Relaxed structures: Pm-3m SrTiO3(110) on F-43m BeS(110)

3 cells of SrTiO3(110) on 4 of BeS(110), with [1-11] along [1-10]; the film is strained by +1.8% and +1.8% in the plane and −0.9% along its normal. The learned potential PET-MAD placed the film on the substrate, for up to three pairs of terminations. DFT then relaxed up to 6 Å on each side of the interface, with the rest of the substrate held and the rest of the film rigid, and the same atoms of each slab alone.

The interface (44 Be, 63 O, 44 S, 21 Sr and 21 Ti atoms), relaxed in r2SCAN+rVV10:
193
Lattice="6.8798 0 0 0 9.7294 0 0 0 50.4" pbc="T T F"
S 1.717 3.59 6.579
S 5.157 3.59 6.579
S 1.717 8.455 6.579
S 5.157 8.455 6.579
Be 3.438 4.526 7.07
Be 6.877 4.526 7.07
Be 3.438 9.39 7.07
Be 6.877 9.39 7.07
Be 1.722 2.434 8.329
Be 5.162 2.434 8.329
Be 1.722 7.299 8.329
Be 5.162 7.299 8.329
S 0.002 1.22 8.387
S 3.441 1.22 8.387
S 0.002 6.085 8.387
S 3.441 6.085 8.387
S 1.72 3.641 10.085
S 5.16 3.641 10.085
Be 0.001 4.861 10.116
Be 3.441 4.861 10.116
S 1.72 8.506 10.085
S 5.16 8.506 10.085
Be 0.001 9.726 10.116
Be 3.441 9.726 10.116
S 0 1.216 11.809
S 3.44 1.216 11.809
Be 1.72 2.432 11.809
Be 5.16 2.432 11.809
S 0 6.081 11.809
S 3.44 6.081 11.809
Be 1.72 7.297 11.809
Be 5.16 7.297 11.809
Be 0 0 13.529
Be 3.44 0 13.529
S 1.72 3.649 13.529
S 5.16 3.649 13.529
Be 0 4.865 13.529
Be 3.44 4.865 13.529
S 1.72 8.513 13.529
S 5.16 8.513 13.529
S 0 1.216 15.248
S 3.44 1.216 15.248
Be 1.72 2.432 15.248
Be 5.16 2.432 15.248
S 0 6.081 15.248
S 3.44 6.081 15.248
Be 1.72 7.297 15.248
Be 5.16 7.297 15.248
Be 0 0 16.968
Be 3.44 0 16.968
S 1.72 3.649 16.968
S 5.16 3.649 16.968
Be 0 4.865 16.968
Be 3.44 4.865 16.968
S 1.72 8.513 16.968
S 5.16 8.513 16.968
S 0 1.216 18.688
S 3.44 1.216 18.688
Be 1.72 2.432 18.688
Be 5.16 2.432 18.688
S 0 6.081 18.688
S 3.44 6.081 18.688
Be 1.72 7.297 18.688
Be 5.16 7.297 18.688
S 5.153 3.662 20.349
Be 3.432 -0.001 20.371
Be 0 4.874 20.399
Be 3.424 4.878 20.446
S 1.742 8.493 20.426
S 5.149 8.509 20.409
Be 0.019 9.697 20.395
S 1.708 3.649 20.451
Be 5.247 2.39 21.999
S 0.025 1.157 22.092
S 3.422 1.25 22.081
S 0.005 6.149 22.078
Be 5.118 7.288 22.136
Be 1.685 2.438 22.208
S 3.426 6.054 22.235
Be 1.72 7.295 22.18
Be 3.328 9.445 23.363
S 5.342 3.551 23.595
Be 6.852 5.003 23.792
Be 6.663 0.154 23.924
Be 3.624 4.587 23.896
S 5.01 8.538 23.885
S 1.724 3.563 24.028
S 1.637 8.528 24.036
O 6.672 5.902 25.063
O 6.52 1.009 25.219
O 3.934 4.907 25.406
O 3.985 1.925 26.348
Sr 6.185 3.675 26.349
Sr 3.964 7.059 26.357
Sr 1.71 0.535 26.499
Ti 5.242 0.548 26.468
Ti 2.843 3.906 26.467
Ti 0.366 6.844 26.478
O 6.235 8.404 26.613
O 1.717 5.307 26.731
O 1.535 2.754 27.613
O 3.903 9.28 27.625
O 6.185 5.987 27.749
O 1.722 7.755 27.682
O 6.175 1.202 27.88
O 3.952 4.258 27.942
O 1.705 0.417 29.136
Ti 0.538 2.155 29.142
O 3.969 6.852 29.118
Ti 2.781 8.58 29.055
Sr 3.977 2.025 29.151
O 6.308 3.652 29.211
Sr 1.663 5.346 29.202
Ti 5.059 5.326 29.179
Sr 6.255 8.573 29.176
O 1.753 2.883 30.436
O 4.023 9.343 30.44
O 6.318 1.242 30.541
O 6.275 6.109 30.491
O 1.68 7.708 30.468
O 4.011 4.506 30.574
Sr 1.69 0.43 31.862
Ti 5.129 0.43 31.862
O 3.983 2.051 31.862
Ti 2.836 3.673 31.862
Sr 6.276 3.673 31.862
O 1.69 5.295 31.862
Ti 0.543 6.916 31.862
Sr 3.983 6.916 31.862
O 6.276 8.538 31.862
O 6.276 1.241 33.228
O 1.69 2.862 33.228
O 3.983 4.484 33.228
O 6.276 6.105 33.228
O 1.69 7.727 33.228
O 3.983 9.348 33.228
O 1.69 0.43 34.595
Ti 0.543 2.051 34.595
Sr 3.983 2.051 34.595
O 6.276 3.673 34.595
Sr 1.69 5.295 34.595
Ti 5.129 5.295 34.595
O 3.983 6.916 34.595
Ti 2.836 8.538 34.595
Sr 6.276 8.538 34.595
O 6.276 1.241 35.962
O 1.69 2.862 35.962
O 3.983 4.484 35.962
O 6.276 6.105 35.962
O 1.69 7.727 35.962
O 3.983 9.348 35.962
Sr 1.69 0.43 37.328
Ti 5.129 0.43 37.328
O 3.983 2.051 37.328
Ti 2.836 3.673 37.328
Sr 6.276 3.673 37.328
O 1.69 5.295 37.328
Ti 0.543 6.916 37.328
Sr 3.983 6.916 37.328
O 6.276 8.538 37.328
O 6.276 1.241 38.694
O 1.69 2.862 38.694
O 3.983 4.484 38.694
O 6.276 6.105 38.694
O 1.69 7.727 38.694
O 3.983 9.348 38.694
Sr 4.018 2.069 40.029
Sr 1.725 5.312 40.029
Sr 6.311 8.555 40.029
O 1.677 0.422 40.058
Ti 0.599 2.081 40.07
O 6.264 3.665 40.058
Ti 5.185 5.324 40.07
O 3.971 6.908 40.058
Ti 2.892 8.568 40.07
O 6.114 1.123 41.259
O 3.821 4.366 41.259
O 1.527 7.609 41.259
O 1.496 2.728 41.575
O 6.083 5.971 41.575
O 3.79 9.214 41.575
Sr 1.75 0.466 42.78
Ti 5.36 0.577 42.798
Sr 6.336 3.709 42.78
Ti 3.066 3.82 42.798
Sr 4.043 6.952 42.78
Ti 0.773 7.063 42.798
O 3.858 1.966 42.874
O 1.565 5.209 42.874
O 6.151 8.452 42.874
O 6.489 1.39 43.839
O 4.196 4.633 43.839
O 1.902 7.876 43.839

The strained slab of Pm-3m SrTiO3(110) alone (63 O, 21 Sr and 21 Ti atoms), relaxed in r2SCAN+rVV10:
105
Lattice="6.8798 0 0 0 9.7294 0 0 0 32" pbc="T T F"
O 6.416 1.336 6.776
O 4.122 4.579 6.776
O 1.829 7.823 6.776
Sr 1.678 0.42 7.796
Ti 5.285 0.538 7.83
O 3.815 1.928 7.766
Sr 6.265 3.664 7.797
Ti 2.992 3.781 7.83
O 1.522 5.172 7.767
Sr 3.971 6.907 7.796
Ti 0.699 7.025 7.83
O 6.109 8.415 7.766
O 1.431 2.673 8.972
O 6.017 5.917 8.972
O 3.724 9.16 8.972
O 6.052 1.078 9.372
O 3.759 4.32 9.372
O 1.465 7.564 9.372
O 1.637 0.382 10.521
Ti 0.554 2.075 10.509
O 6.224 3.626 10.521
Ti 5.14 5.318 10.509
O 3.93 6.869 10.521
Ti 2.847 8.561 10.509
Sr 3.98 2.05 10.573
Sr 1.686 5.293 10.573
Sr 6.272 8.537 10.573
O 1.704 2.867 11.812
O 6.29 6.11 11.812
O 3.997 9.353 11.812
O 6.284 1.24 11.961
O 3.991 4.483 11.962
O 1.697 7.726 11.962
Sr 1.685 0.423 13.256
Ti 5.125 0.423 13.256
O 3.978 2.045 13.256
Ti 2.831 3.667 13.256
Sr 6.271 3.667 13.256
O 1.685 5.288 13.256
Ti 0.538 6.91 13.256
Sr 3.978 6.91 13.256
O 6.271 8.531 13.256
O 6.271 1.234 14.622
O 1.685 2.856 14.622
O 3.978 4.477 14.622
O 6.271 6.099 14.622
O 1.685 7.72 14.622
O 3.978 9.342 14.622
O 1.685 0.423 15.989
Ti 0.538 2.045 15.989
Sr 3.978 2.045 15.989
O 6.271 3.667 15.989
Sr 1.685 5.288 15.989
Ti 5.125 5.288 15.989
O 3.978 6.91 15.989
Ti 2.831 8.531 15.989
Sr 6.271 8.531 15.989
O 6.271 1.234 17.355
O 1.685 2.856 17.355
O 3.978 4.477 17.355
O 6.271 6.099 17.355
O 1.685 7.72 17.355
O 3.978 9.342 17.355
Sr 1.685 0.423 18.722
Ti 5.125 0.423 18.722
O 3.978 2.045 18.722
Ti 2.831 3.667 18.722
Sr 6.271 3.667 18.722
O 1.685 5.288 18.722
Ti 0.538 6.91 18.722
Sr 3.978 6.91 18.722
O 6.271 8.531 18.722
O 6.271 1.234 20.088
O 1.685 2.856 20.088
O 3.978 4.477 20.088
O 6.271 6.099 20.088
O 1.685 7.72 20.088
O 3.978 9.342 20.088
Sr 4.013 2.062 21.422
Sr 1.72 5.306 21.422
Sr 6.306 8.549 21.422
O 1.672 0.415 21.452
Ti 0.594 2.075 21.464
O 6.259 3.658 21.452
Ti 5.18 5.318 21.464
O 3.966 6.902 21.452
Ti 2.887 8.561 21.464
O 6.109 1.117 22.653
O 3.816 4.36 22.653
O 1.522 7.603 22.653
O 1.491 2.721 22.969
O 6.078 5.964 22.969
O 3.785 9.207 22.969
Sr 1.745 0.46 24.174
Ti 5.355 0.57 24.192
Sr 6.331 3.703 24.174
Ti 3.062 3.813 24.192
Sr 4.038 6.946 24.174
Ti 0.768 7.056 24.192
O 3.853 1.959 24.268
O 1.56 5.202 24.268
O 6.146 8.445 24.268
O 6.484 1.384 25.233
O 4.191 4.627 25.233
O 1.897 7.87 25.233
